Relaxed structures: Ti3Pt2Si3

In Ti3Pt2Si3, one Ti atom in 18 (15-fold site) was replaced by Nb or Ta. All runs used one cell of 48 atoms, in which the atoms and the lattice relaxed.

Ti3Pt2Si3 (Cmcm), relaxed in r2SCAN:
{"group": "Cmcm", "cell": {"a": 3.811, "b": 10.074, "c": 12.534}, "sites": [["Pt", "8f", 0, 0.2746, 0.5933], ["Si", "4c", 0, 0.1353, 0.75], ["Si", "8f", 0, 0.1, 0.0428], ["Ti", "4c", 0, 0.1389, 0.25], ["Ti", "8f", 0, 0.4398, 0.1214]]}

Ti3Pt2Si3 (Cmcm), relaxed in PBEsol:
{"group": "Cmcm", "cell": {"a": 3.809, "b": 9.994, "c": 12.459}, "sites": [["Pt", "8f", 0, 0.2744, 0.5933], ["Si", "4c", 0, 0.132, 0.75], ["Si", "8f", 0, 0.1001, 0.0438], ["Ti", "4c", 0, 0.1427, 0.25], ["Ti", "8f", 0, 0.4393, 0.1206]]}

Ti3Pt2Si3 (Cmcm), relaxed in HSE06:
{"group": "Cmcm", "cell": {"a": 3.797, "b": 10.042, "c": 12.486}, "sites": [["Pt", "8f", 0, 0.2743, 0.5922], ["Si", "4c", 0, 0.1357, 0.75], ["Si", "8f", 0, 0.0992, 0.0438], ["Ti", "4c", 0, 0.1385, 0.25], ["Ti", "8f", 0, 0.4393, 0.1228]]}

Ti3Pt2Si3 (Cmcm), relaxed in HSEsol:
{"group": "Cmcm", "cell": {"a": 3.773, "b": 9.983, "c": 12.397}, "sites": [["Pt", "8f", 0, 0.2741, 0.592], ["Si", "4c", 0, 0.1348, 0.75], ["Si", "8f", 0, 0.0991, 0.044], ["Ti", "4c", 0, 0.1398, 0.25], ["Ti", "8f", 0, 0.4394, 0.1222]]}

Nb substituting for Ti (15-fold site) in Ti3Pt2Si3 (Cmcm), 1 in 18, relaxed in r2SCAN:
{"group": "Amm2", "cell": {"a": 12.552, "b": 11.436, "c": 10.069}, "sites": [["Nb", "2a", 0, 0, 0.4686], ["Pt", "4c", 0.1572, 0, 0.0588], ["Pt", "4c", 0.3445, 0, 0.6083], ["Pt", "8f", 0.158, 0.1682, 0.5594], ["Pt", "8f", 0.3434, 0.1666, 0.108], ["Si", "2a", 0, 0, 0.1952], ["Si", "2b", 0.5, 0, 0.4678], ["Si", "4c", 0.2084, 0, 0.4349], ["Si", "4c", 0.2924, 0, 0.2335], ["Si", "4d", 0, 0.167, 0.6964], ["Si", "4e", 0.5, 0.1667, 0.9691], ["Si", "8f", 0.2072, 0.166, 0.9331], ["Si", "8f", 0.2931, 0.1665, 0.7333], ["Ti", "2b", 0.5, 0, 0.1941], ["Ti", "4c", 0.1278, 0, 0.7724], ["Ti", "4c", 0.3719, 0, 0.8935], ["Ti", "4d", 0, 0.1668, 0.9715], ["Ti", "4e", 0.5, 0.1665, 0.695], ["Ti", "8f", 0.1275, 0.1664, 0.2746], ["Ti", "8f", 0.3715, 0.167, 0.3935]]}

Nb substituting for Ti (15-fold site) in Ti3Pt2Si3 (Cmcm), 1 in 18, relaxed in PBEsol:
{"group": "Amm2", "cell": {"a": 12.479, "b": 11.423, "c": 9.992}, "sites": [["Nb", "2a", 0, 0, 0.4722], ["Pt", "4c", 0.1571, 0, 0.0591], ["Pt", "4c", 0.3446, 0, 0.6081], ["Pt", "8f", 0.1579, 0.1681, 0.5595], ["Pt", "8f", 0.3433, "1/6", 0.1078], ["Si", "2a", 0, 0, 0.1986], ["Si", "2b", 0.5, 0, 0.4648], ["Si", "4c", 0.2077, 0, 0.4348], ["Si", "4c", 0.2935, 0, 0.2334], ["Si", "4d", 0, 0.167, 0.6995], ["Si", "4e", 0.5, 0.1666, 0.966], ["Si", "8f", 0.2062, 0.166, 0.933], ["Si", "8f", 0.2941, 0.1665, 0.7334], ["Ti", "2b", 0.5, 0, 0.1905], ["Ti", "4c", 0.1288, 0, 0.7718], ["Ti", "4c", 0.3709, 0, 0.894], ["Ti", "4d", 0, 0.1669, 0.9753], ["Ti", "4e", 0.5, 0.1666, 0.6912], ["Ti", "8f", 0.1285, 0.1665, 0.2741], ["Ti", "8f", 0.3708, 0.167, 0.3939]]}

Nb substituting for Ti (15-fold site) in Ti3Pt2Si3 (Cmcm), 1 in 18, relaxed in HSE06:
{"group": "Amm2", "cell": {"a": 12.503, "b": 11.392, "c": 10.038}, "sites": [["Nb", "2a", 0, 0, 0.4684], ["Pt", "4c", 0.1583, 0, 0.0589], ["Pt", "4c", 0.3432, 0, 0.6078], ["Pt", "8f", 0.1591, 0.1683, 0.5598], ["Pt", "8f", 0.3421, 0.1666, 0.1077], ["Si", "2a", 0, 0, 0.1945], ["Si", "2b", 0.5, 0, 0.4683], ["Si", "4c", 0.2071, 0, 0.4342], ["Si", "4c", 0.2934, 0, 0.2346], ["Si", "4d", 0, 0.1671, 0.696], ["Si", "4e", 0.5, 0.1667, 0.9698], ["Si", "8f", 0.2061, 0.1661, 0.932], ["Si", "8f", 0.2943, 0.1665, 0.7342], ["Ti", "2b", 0.5, 0, 0.1946], ["Ti", "4c", 0.1266, 0, 0.7716], ["Ti", "4c", 0.3734, 0, 0.894], ["Ti", "4d", 0, 0.167, 0.9709], ["Ti", "4e", 0.5, 0.1663, 0.6956], ["Ti", "8f", 0.1264, 0.1664, 0.2739], ["Ti", "8f", 0.373, 0.1671, 0.3941]]}

Ta substituting for Ti (15-fold site) in Ti3Pt2Si3 (Cmcm), 1 in 18, relaxed in r2SCAN:
{"group": "Amm2", "cell": {"a": 12.551, "b": 11.422, "c": 10.072}, "sites": [["Pt", "4c", 0.1569, 0, 0.059], ["Pt", "4c", 0.3444, 0, 0.6083], ["Pt", "8f", 0.1572, 0.1673, 0.5593], ["Pt", "8f", 0.3434, 0.1669, 0.1077], ["Si", "2a", 0, 0, 0.196], ["Si", "2b", 0.5, 0, 0.4678], ["Si", "4c", 0.2091, 0, 0.4341], ["Si", "4c", 0.2926, 0, 0.2329], ["Si", "4d", 0, 0.1668, 0.6972], ["Si", "4e", 0.5, 0.1667, 0.9688], ["Si", "8f", 0.2073, 0.1663, 0.9333], ["Si", "8f", 0.2927, 0.1666, 0.7334], ["Ta", "2a", 0, 0, 0.4682], ["Ti", "2b", 0.5, 0, 0.1942], ["Ti", "4c", 0.1277, 0, 0.7731], ["Ti", "4c", 0.3718, 0, 0.8933], ["Ti", "4d", 0, 0.1669, 0.9715], ["Ti", "4e", 0.5, 0.1666, 0.695], ["Ti", "8f", 0.1272, 0.1662, 0.2751], ["Ti", "8f", 0.3715, 0.1669, 0.393]]}

Ta substituting for Ti (15-fold site) in Ti3Pt2Si3 (Cmcm), 1 in 18, relaxed in PBEsol:
{"group": "Amm2", "cell": {"a": 12.476, "b": 11.414, "c": 9.998}, "sites": [["Pt", "4c", 0.1568, 0, 0.0592], ["Pt", "4c", 0.3443, 0, 0.6081], ["Pt", "8f", 0.1573, 0.1672, 0.5595], ["Pt", "8f", 0.3433, 0.167, 0.1074], ["Si", "2a", 0, 0, 0.1991], ["Si", "2b", 0.5, 0, 0.465], ["Si", "4c", 0.2086, 0, 0.4339], ["Si", "4c", 0.2938, 0, 0.2327], ["Si", "4d", 0, 0.1669, 0.7004], ["Si", "4e", 0.5, 0.1667, 0.9658], ["Si", "8f", 0.2062, 0.1663, 0.9332], ["Si", "8f", 0.2938, 0.1666, 0.7336], ["Ta", "2a", 0, 0, 0.4718], ["Ti", "2b", 0.5, 0, 0.1906], ["Ti", "4c", 0.1285, 0, 0.7725], ["Ti", "4c", 0.3708, 0, 0.894], ["Ti", "4d", 0, 0.1672, 0.9753], ["Ti", "4e", 0.5, 0.1667, 0.6913], ["Ti", "8f", 0.1281, 0.1663, 0.2745], ["Ti", "8f", 0.3708, 0.1668, 0.3935]]}

Ta substituting for Ti (15-fold site) in Ti3Pt2Si3 (Cmcm), 1 in 18, relaxed in HSE06:
{"group": "Amm2", "cell": {"a": 12.5, "b": 11.382, "c": 10.046}, "sites": [["Pt", "4c", 0.1578, 0, 0.059], ["Pt", "4c", 0.3428, 0, 0.6077], ["Pt", "8f", 0.1587, 0.1672, 0.5599], ["Pt", "8f", 0.3422, 0.167, 0.1074], ["Si", "2a", 0, 0, 0.1951], ["Si", "2b", 0.5, 0, 0.4687], ["Si", "4c", 0.2082, 0, 0.4329], ["Si", "4c", 0.2936, 0, 0.2334], ["Si", "4d", 0, 0.167, 0.6968], ["Si", "4e", 0.5, 0.1667, 0.9695], ["Si", "8f", 0.2061, 0.1664, 0.9325], ["Si", "8f", 0.294, 0.1665, 0.7346], ["Ta", "2a", 0, 0, 0.4682], ["Ti", "2b", 0.5, 0, 0.1945], ["Ti", "4c", 0.1264, 0, 0.7726], ["Ti", "4c", 0.3732, 0, 0.8938], ["Ti", "4d", 0, 0.1678, 0.971], ["Ti", "4e", 0.5, 0.166, 0.6954], ["Ti", "8f", 0.1262, 0.1663, 0.2744], ["Ti", "8f", 0.373, 0.1669, 0.3935]]}

Ta substituting for Ti (15-fold site) in Ti3Pt2Si3 (Cmcm), 1 in 18, relaxed in HSEsol:
{"group": "Amm2", "cell": {"a": 12.411, "b": 11.315, "c": 9.984}, "sites": [["Pt", "4c", 0.1578, 0, 0.0591], ["Pt", "4c", 0.3427, 0, 0.6076], ["Pt", "8f", 0.1589, 0.1672, 0.5601], ["Pt", "8f", 0.3421, 0.1671, 0.1073], ["Si", "2a", 0, 0, 0.1961], ["Si", "2b", 0.5, 0, 0.4678], ["Si", "4c", 0.2082, 0, 0.4328], ["Si", "4c", 0.2939, 0, 0.2334], ["Si", "4d", 0, 0.167, 0.6976], ["Si", "4e", 0.5, 0.1667, 0.9685], ["Si", "8f", 0.2058, 0.1664, 0.9325], ["Si", "8f", 0.2942, 0.1665, 0.7347], ["Ta", "2a", 0, 0, 0.4696], ["Ti", "2b", 0.5, 0, 0.1931], ["Ti", "4c", 0.1269, 0, 0.7727], ["Ti", "4c", 0.3727, 0, 0.8938], ["Ti", "4d", 0, 0.168, 0.9723], ["Ti", "4e", 0.5, 0.166, 0.694], ["Ti", "8f", 0.1267, 0.1663, 0.2744], ["Ti", "8f", 0.3725, 0.1668, 0.3934]]}
